Relaxed surfaces of Ni7Ge4 (Imm2)

Miller indices refer to the conventional cell with roughly a = 4.0 Å, b = 10.0 Å, c = 6.8 Å. A slab's termination, or an adsorbate's site, needn't be the most stable one. Unless it was free, the lattice is the bulk crystal's, which may come from another functional.

A (100) slab (24 Ge and 42 Ni atoms), relaxed in r2SCAN with the first 22 atoms held:
66
Lattice="6.7978 0 0 0 9.9642 0 0 0 23.754" pbc="T T F"
Ge 2.365 0 10.9
Ni 6.792 0 10.9
Ni 4.503 1.24 10.9
Ni 2.256 2.424 10.9
Ge 6.789 2.475 10.9
Ni 4.557 3.764 10.9
Ge 2.075 4.982 10.9
Ni 4.557 6.2 10.9
Ni 2.256 7.54 10.9
Ge 6.789 7.489 10.9
Ni 4.503 8.724 10.9
Ge 5.474 0 12.854
Ni 1.158 1.218 12.854
Ge 3.39 2.507 12.854
Ni 5.655 2.558 12.854
Ni 1.104 3.742 12.854
Ni 3.393 4.982 12.854
Ge 5.764 4.982 12.854
Ni 1.104 6.222 12.854
Ni 5.655 7.406 12.854
Ge 3.39 7.458 12.854
Ni 1.158 8.746 12.854
Ge 6.499 2.415 6.756
Ge 6.499 7.549 6.756
Ni 2.034 2.454 6.897
Ge 2.322 4.982 6.925
Ni 2.034 7.51 6.897
Ni 0.004 0 7.017
Ge 2.373 0 7.056
Ni 4.445 3.725 7.131
Ni 4.445 6.239 7.131
Ni 4.414 1.226 7.203
Ni 4.414 8.738 7.203
Ge 5.792 4.982 8.774
Ni 1.131 1.227 8.947
Ge 3.308 2.523 8.868
Ge 3.308 7.441 8.868
Ni 1.131 8.737 8.947
Ge 5.487 0 8.957
Ni 5.664 2.557 8.958
Ni 1.107 3.749 8.956
Ni 1.107 6.215 8.956
Ni 5.664 7.408 8.958
Ni 3.409 4.982 9.064
Ni 0.01 0 14.69
Ni 4.506 1.233 14.798
Ni 2.265 2.426 14.796
Ni 4.53 3.755 14.807
Ge 2.088 4.982 14.797
Ni 4.53 6.209 14.807
Ni 2.265 7.539 14.796
Ni 4.506 8.731 14.798
Ge 6.707 2.459 14.886
Ge 6.707 7.505 14.886
Ge 2.393 0 14.98
Ni 1.046 1.257 16.623
Ni 1.015 3.756 16.551
Ni 1.015 6.208 16.551
Ni 1.046 8.707 16.623
Ni 3.402 4.982 16.737
Ge 5.772 4.982 16.698
Ge 5.721 0 16.829
Ni 5.433 2.528 16.857
Ni 5.433 7.436 16.857
Ge 3.1 2.567 16.998
Ge 3.1 7.397 16.998

A (103) slab (24 Ge and 42 Ni atoms), relaxed in r2SCAN with the first 22 atoms held:
66
Lattice="8.4122 0 0 2.5109 8.0287 0 0 0 24.0334" pbc="T T F"
Ge 9.025 6.634 10.911
Ni 2.552 0.364 11.098
Ni 5.073 0.72 11.067
Ge 6.943 1.992 11.069
Ni 1.11 2.327 11.098
Ni 8.005 4.345 11.051
Ni 2.201 4.626 11.067
Ge 3.973 6.031 11.069
Ni 6.536 6.343 11.051
Ni 10.921 8.027 11.071
Ge 3.681 2.706 11.162
Ge 6.3 4.631 12.871
Ni 5.279 2.341 13.011
Ni 7.888 2.623 13.028
Ge 9.66 4.028 13.029
Ni 3.81 4.34 13.011
Ni 8.195 6.024 13.032
Ni 4.858 6.745 13.028
Ge 6.728 8.017 13.029
Ni 6.796 0.324 13.059
Ge 0.956 0.702 13.122
Ni 2.338 6.39 13.059
Ge 7.087 2.194 6.937
Ge 4.209 6.109 6.937
Ge 3.492 2.567 7.004
Ni 5.283 0.709 7.067
Ni 2.254 4.831 7.067
Ni 5.394 3.965 7.164
Ni 2.621 0.329 7.321
Ni 1.097 2.403 7.321
Ni 8.041 4.418 7.349
Ni 6.617 6.356 7.349
Ge 9.004 6.618 7.298
Ge 0.786 0.578 8.848
Ge 4.239 0.043 9.045
Ge 1.306 4.033 9.045
Ni 6.75 0.316 9.103
Ni 5.286 2.368 9.135
Ni 7.795 2.699 9.128
Ni 3.838 4.338 9.135
Ni 2.316 6.348 9.103
Ni 4.902 6.634 9.128
Ni 2.723 2.002 9.213
Ge 6.392 4.699 9.195
Ge 3.582 2.633 14.858
Ni 5.499 4.042 14.896
Ni 2.566 0.345 14.956
Ni 5.137 0.644 14.96
Ni 1.095 2.346 14.956
Ni 2.148 4.711 14.96
Ge 6.986 2.092 15.058
Ni 8.044 4.4 15.055
Ge 4.082 6.043 15.058
Ni 6.601 6.364 15.055
Ge 9.118 6.702 15.132
Ni 6.866 0.438 16.711
Ni 2.468 6.423 16.711
Ni 5.298 2.387 16.794
Ni 3.859 4.344 16.794
Ge 0.799 0.588 16.873
Ni 2.697 1.982 16.921
Ge 4.348 0.213 17.126
Ni 7.96 2.827 17.051
Ge 1.501 4.087 17.126
Ge 6.317 4.643 17.064
Ni 5.075 6.753 17.051

A (112) slab (20 Ge and 35 Ni atoms), relaxed in r2SCAN with the first 20 atoms held:
55
Lattice="6.3399 0 0 0.2847 8.4073 0 0 0 25.7878" pbc="T T F"
Ni 4.879 4.439 10.727
Ge 4.675 7.01 10.84
Ni 3.114 0.419 11.274
Ni 2.93 3.035 11.346
Ni 0.975 1.584 12.015
Ge 1.553 7.408 11.958
Ge 0.735 4.173 12.09
Ni 5.929 6.082 12.483
Ni 5.401 0.205 12.622
Ni 5.131 2.77 12.71
Ge 3.822 4.711 12.988
Ni 3.673 7.207 13.211
Ge 3.185 1.371 13.324
Ni 1.909 3.187 13.758
Ni 1.724 5.803 13.83
Ge 0.063 1.769 14.442
Ni 6.11 4.352 14.499
Ge 5.87 6.94 14.574
Ni 4.439 0.443 14.967
Ni 4.196 2.973 15.106
Ge 3.921 2.108 7.347
Ge 3.412 6.847 7.29
Ni 2.117 0.529 7.465
Ni 3.699 4.492 7.474
Ni 1.819 3.052 7.809
Ge 5.981 4.052 7.883
Ni 1.42 5.618 7.905
Ge 0.378 7.753 7.959
Ni 6.113 1.68 8.267
Ni 5.185 6.125 8.664
Ni 4.202 0.238 8.887
Ge 1.909 1.397 9.589
Ge 2.775 4.699 9.61
Ni 2.578 7.192 9.563
Ni 0.695 3.357 9.964
Ni 0.689 5.84 10.293
Ni 6.614 8.385 10.266
Ge 5.035 1.96 10.468
Ni 3.99 5.527 15.142
Ge 2.658 7.457 15.423
Ni 2.208 1.562 15.721
Ge 2.052 4.099 15.818
Ni 0.293 0.049 16.031
Ni 0.753 5.987 16.288
Ni 5.886 2.32 16.823
Ni 4.894 7.069 16.935
Ge 5.18 4.588 17.066
Ni 3.008 5.59 17.441
Ge 4.194 0.878 17.475
Ni 3.363 3.059 17.486
Ni 2.502 8.033 17.646
Ni 1.037 4.113 17.919
Ge 1.425 1.816 18.183
Ni 6.229 0.087 18.366
Ge 1.064 6.391 18.647

A (141) slab (24 Ge and 42 Ni atoms), relaxed in r2SCAN with the first 22 atoms held:
66
Lattice="7.8419 0 0 0.0227 8.4121 0 0 0 24.7509" pbc="T T F"
Ge 3.913 1.481 11.004
Ge 7.834 1.463 11.029
Ni 1.967 5.679 11.018
Ni 7.824 4.025 11.341
Ni 3.951 4.06 11.339
Ni 5.875 8.225 11.35
Ni 2.001 8.233 11.384
Ni 5.876 2.421 11.632
Ge 7.691 6.515 11.632
Ni 1.955 2.342 11.739
Ge 4.022 6.631 11.718
Ge 1.964 4.212 13.012
Ge 5.885 4.193 13.037
Ni 7.86 8.41 13.025
Ni 2.001 6.791 13.346
Ni 5.875 6.756 13.348
Ni 3.903 2.543 13.357
Ni 0.03 2.552 13.391
Ge 5.72 0.833 13.639
Ni 3.927 5.152 13.639
Ge 2.05 0.95 13.725
Ni 7.848 5.073 13.747
Ge 3.913 4.402 7.028
Ge 7.843 4.152 7.075
Ni 5.84 0.241 7.203
Ge 3.686 1.045 7.449
Ni 1.955 2.793 7.408
Ni 3.965 6.978 7.449
Ni 7.793 7.063 7.438
Ni 5.911 2.825 7.464
Ge 0.048 1.234 7.657
Ni 1.897 5.262 7.673
Ni 5.935 5.267 7.656
Ge 1.975 7.291 8.671
Ni 3.924 2.864 9.021
Ge 5.878 7.148 8.952
Ni 1.911 1.298 9.355
Ni 5.952 1.362 9.398
Ni 3.976 5.443 9.371
Ni 7.805 5.485 9.365
Ge 1.827 3.804 9.64
Ge 5.959 3.934 9.712
Ni 0.042 8.043 9.693
Ni 3.894 7.982 9.77
Ge 0.055 6.927 15.057
Ge 4.052 6.932 15.066
Ni 3.82 0.938 15.25
Ni 0.294 0.981 15.332
Ni 1.972 5.219 15.267
Ni 5.889 5.225 15.314
Ni 5.982 2.252 15.501
Ge 3.923 3.553 15.597
Ge 0.063 3.692 15.734
Ni 6.001 8.052 15.705
Ni 2.068 7.7 15.887
Ni 3.846 5.478 16.962
Ni 2.018 3.603 17.099
Ge 2.037 1.136 17.349
Ni 5.928 3.908 17.312
Ni 7.807 2.137 17.423
Ni 4.111 2.161 17.415
Ni 0.039 7.772 17.362
Ni 4.083 7.974 17.36
Ge 1.667 6 17.631
Ge 5.978 6.307 17.572
Ge 5.97 0.878 17.811

A (031) slab (16 Ge and 28 Ni atoms), relaxed in r2SCAN with the first 17 atoms held:
44
Lattice="3.9096 0 0 1.9548 11.3487 0 0 0 25.3524" pbc="T T F"
Ge 3.91 7.202 10.592
Ge 1.955 1.19 10.774
Ni 3.91 9.773 10.77
Ni 3.91 0.005 11.353
Ni 3.91 2.606 11.462
Ni 3.91 5.145 11.54
Ge 1.955 4.162 12.112
Ni 1.955 6.759 12.218
Ge 1.955 9.224 12.394
Ni 3.91 10.843 12.958
Ni 1.955 2.15 13.152
Ge 3.91 1.095 13.576
Ni 3.91 3.666 13.754
Ge 3.91 6.431 13.759
Ni 1.955 5.246 14.337
Ni 1.955 7.847 14.447
Ni 1.955 10.386 14.524
Ni 3.91 0.605 7.169
Ge 1.955 1.889 7.266
Ni 3.91 3.136 7.35
Ge 1.955 7.088 7.924
Ni 1.955 4.35 7.963
Ni 3.91 5.94 8.31
Ni 3.91 8.491 8.509
Ge 1.955 10.012 8.486
Ni 3.91 11.247 8.669
Ni 3.91 1.492 9.324
Ge 3.91 3.919 9.48
Ni 1.955 5.65 9.981
Ni 1.955 8.365 10.173
Ge 3.91 9.381 15.108
Ni 1.955 0.647 15.194
Ge 1.955 3.117 15.366
Ni 3.91 4.678 15.922
Ni 3.91 7.285 15.994
Ni 1.955 8.905 16.761
Ge 3.91 0.312 16.89
Ge 1.955 6.428 16.922
Ni 3.91 10.43 17.235
Ni 1.955 1.759 17.383
Ni 1.955 4.203 17.474
Ge 3.91 3.145 17.98
Ni 3.91 5.829 18.051
Ge 3.91 8.273 18.254

A (011) slab (8 Ge and 14 Ni atoms), relaxed in r2SCAN with the first 10 atoms held:
22
Lattice="3.9096 0 0 1.9548 6.0311 0 0 0 24.144" pbc="T T F"
Ni 3.91 4.372 9.855
Ni 1.955 2.757 10.082
Ge 3.91 2.05 10.973
Ni 1.955 0.353 11.228
Ge 1.955 4.698 11.539
Ni 1.955 2.469 12.605
Ni 3.91 0.731 12.814
Ge 1.955 0.16 13.798
Ni 1.955 4.518 14.003
Ge 3.91 2.946 14.106
Ni 1.955 5.962 7.277
Ni 3.91 4.573 7.376
Ge 1.955 3.546 7.826
Ge 1.955 0.697 8.387
Ni 3.91 2.236 8.47
Ni 3.91 0.016 9.666
Ni 1.955 2.181 15.075
Ni 3.91 0.556 15.456
Ni 3.91 5.064 15.881
Ni 3.91 2.653 16.647
Ge 1.955 4.095 16.602
Ge 1.955 1.076 17.147

A (010) slab (12 Ge and 21 Ni atoms), relaxed in r2SCAN with the first 11 atoms held:
33
Lattice="3.9096 0 0 0 6.7978 0 0 0 27.7084" pbc="T T F"
Ni 0 2.295 11.994
Ni 1.955 5.639 11.972
Ge 0 0.009 13.23
Ni 0 4.542 13.178
Ni 1.955 1.143 13.312
Ge 1.955 3.408 13.261
Ni 0 2.24 14.518
Ni 1.955 5.694 14.496
Ge 1.955 1.034 15.736
Ni 1.955 3.405 15.736
Ge 0 4.723 15.736
Ni 0 2.179 7.227
Ni 1.955 5.587 7.198
Ge 0 6.721 7.674
Ge 1.955 3.317 7.76
Ni 0 4.478 8.334
Ni 1.955 1.027 8.382
Ni 0 2.292 9.59
Ni 1.955 5.503 9.588
Ge 1.955 1.327 10.747
Ge 0 4.409 10.716
Ni 0 6.782 10.665
Ni 0 2.275 16.983
Ni 1.955 5.704 16.987
Ni 1.955 1.173 18.122
Ge 0 0.026 18.204
Ge 1.955 3.425 18.28
Ni 0 4.558 18.268
Ni 0 2.323 19.625
Ni 1.955 5.625 19.599
Ge 1.955 1.192 20.571
Ge 0 4.481 20.648
Ni 0 6.793 20.624

A (121) slab (32 Ge and 56 Ni atoms), relaxed in r2SCAN with the first 34 atoms held:
88
Lattice="7.8419 0 0 -3.8983 12.051 0 0 0 25.1887" pbc="T T F"
Ge 6.043 3.538 10.65
Ge 0.173 9.563 10.65
Ge 1.871 3.456 10.769
Ge 3.843 9.482 10.769
Ni 0.018 1.831 10.953
Ni 3.891 1.834 10.988
Ni -1.979 7.86 10.988
Ni 1.989 7.857 10.953
Ge 1.957 0.143 11.183
Ge 5.878 0.169 11.201
Ge 0.008 6.194 11.201
Ge 3.928 6.169 11.183
Ni 1.966 5.491 12.088
Ni 3.937 11.517 12.088
Ni 5.886 5.602 12.163
Ni 0.016 11.627 12.163
Ni 0.018 3.882 12.348
Ni 1.989 9.908 12.348
Ni 3.891 3.848 12.358
Ni -1.979 9.874 12.358
Ni 5.875 2.215 12.594
Ni 0.005 8.24 12.594
Ge 0.151 1.631 13.452
Ge 2.122 7.657 13.452
Ge 3.82 1.55 13.572
Ge -2.05 7.575 13.572
Ni -0.03 5.954 13.79
Ni 3.939 5.951 13.755
Ni -1.931 11.976 13.755
Ni 1.942 11.979 13.79
Ge 1.957 4.288 14.003
Ge 5.878 4.262 13.985
Ge 0.008 10.288 13.985
Ge 3.928 10.314 14.003
Ni 0.025 0.13 7.474
Ge -1.796 11.198 7.748
Ge 3.932 5.336 7.916
Ge 0 2.347 8.135
Ge 1.975 11.115 8.108
Ni 5.864 3.674 8.319
Ge 0.016 5.073 8.319
Ni 0.049 9.697 8.27
Ni 3.954 9.719 8.28
Ni 1.961 3.668 8.389
Ge -1.922 8.249 8.409
Ge 1.99 8.321 8.421
Ge 3.906 2.132 8.521
Ni 5.988 1.245 9.023
Ni 1.831 1.213 9.062
Ni 0.044 7.285 9.072
Ni 3.941 7.43 9.215
Ni 2.001 5.801 9.535
Ni 0.056 11.816 9.548
Ni 5.899 5.782 9.588
Ni 3.854 11.681 9.727
Ni 3.925 4.126 9.916
Ni -1.93 10.19 9.893
Ni 1.958 2.052 14.991
Ni -0.005 3.594 14.992
Ni 3.912 3.584 14.964
Ni 3.843 8.117 14.975
Ni -1.948 9.537 15.032
Ni 5.845 1.992 15.076
Ni 0.138 8.055 15.076
Ni 1.97 9.781 15.056
Ni -0.019 0.311 15.308
Ni 1.996 6.262 15.266
Ni -1.977 6.964 15.964
Ge -1.687 11.924 16.05
Ni 5.873 4.22 16.417
Ge -0.032 5.68 16.418
Ge 1.885 11.791 16.396
Ge 3.946 5.633 16.51
Ni 1.949 4.082 16.57
Ni 0 10.153 16.559
Ni 3.889 10.189 16.649
Ge 3.855 2.813 17.221
Ge 1.939 8.786 17.2
Ge -0.009 2.894 17.284
Ni 3.963 7.774 17.417
Ni 5.863 1.835 17.501
Ni -0.087 7.76 17.477
Ge -1.978 9.025 17.453
Ni 3.909 0.406 17.56
Ni 1.887 1.674 17.581
Ni 1.936 6.418 17.604
Ni -0.095 0.405 17.682
Ni -2.029 11.225 18.109

A (021) slab (24 Ge and 42 Ni atoms), relaxed in r2SCAN with the first 22 atoms held:
66
Lattice="3.9096 0 0 0 16.856 0 0 0 24.8161" pbc="T T F"
Ge 0 12.237 11.008
Ni 1.955 16.266 11.061
Ge 0 3.575 11.18
Ni 1.955 7.917 11.169
Ni 0 1.118 11.443
Ni 1.955 5.269 11.449
Ni 1.955 13.754 11.435
Ni 0 9.515 11.494
Ge 0 6.953 11.773
Ni 1.955 11.174 11.788
Ge 0 15.4 11.799
Ge 1.955 1.068 13.018
Ni 0 5.097 13.071
Ge 1.955 9.262 13.189
Ni 0 13.604 13.178
Ni 0 2.584 13.444
Ni 1.955 6.805 13.453
Ni 0 10.955 13.458
Ni 1.955 15.202 13.503
Ni 0 0.005 13.797
Ge 1.955 4.23 13.808
Ge 1.955 12.64 13.783
Ge 0 0.728 7.145
Ge 0 3.848 7.235
Ge 0 9.061 7.228
Ge 0 12.278 7.326
Ni 1.955 13.444 7.272
Ni 1.955 2.24 7.46
Ni 0 6.636 7.529
Ni 1.955 10.686 7.476
Ni 1.955 4.845 7.696
Ni 0 14.836 7.678
Ni 1.955 16.513 7.738
Ge 1.955 6.748 8.927
Ni 0 10.665 9.041
Ni 0 2.311 9.103
Ge 1.955 14.679 9.203
Ni 0 16.48 9.437
Ni 0 8.083 9.512
Ni 1.955 12.234 9.48
Ni 0 5.342 9.622
Ge 1.955 1.215 9.698
Ni 1.955 3.621 9.726
Ge 1.955 9.713 9.751
Ge 0 6.804 15.047
Ni 1.955 2.354 15.082
Ni 1.955 10.781 15.078
Ge 0 14.955 15.184
Ni 1.955 8.244 15.446
Ni 0 12.517 15.419
Ni 0 4.001 15.516
Ni 1.955 16.608 15.461
Ni 1.955 5.653 15.752
Ge 0 9.876 15.843
Ge 0 1.576 16.051
Ni 0 16.397 17.083
Ge 1.955 3.768 17.225
Ge 1.955 12.459 17.203
Ni 1.955 1.299 17.336
Ni 0 5.65 17.331
Ni 0 8.133 17.279
Ni 1.955 9.799 17.394
Ni 0 13.971 17.403
Ni 0 11.32 17.636
Ge 1.955 15.425 17.741
Ge 1.955 7.09 17.806
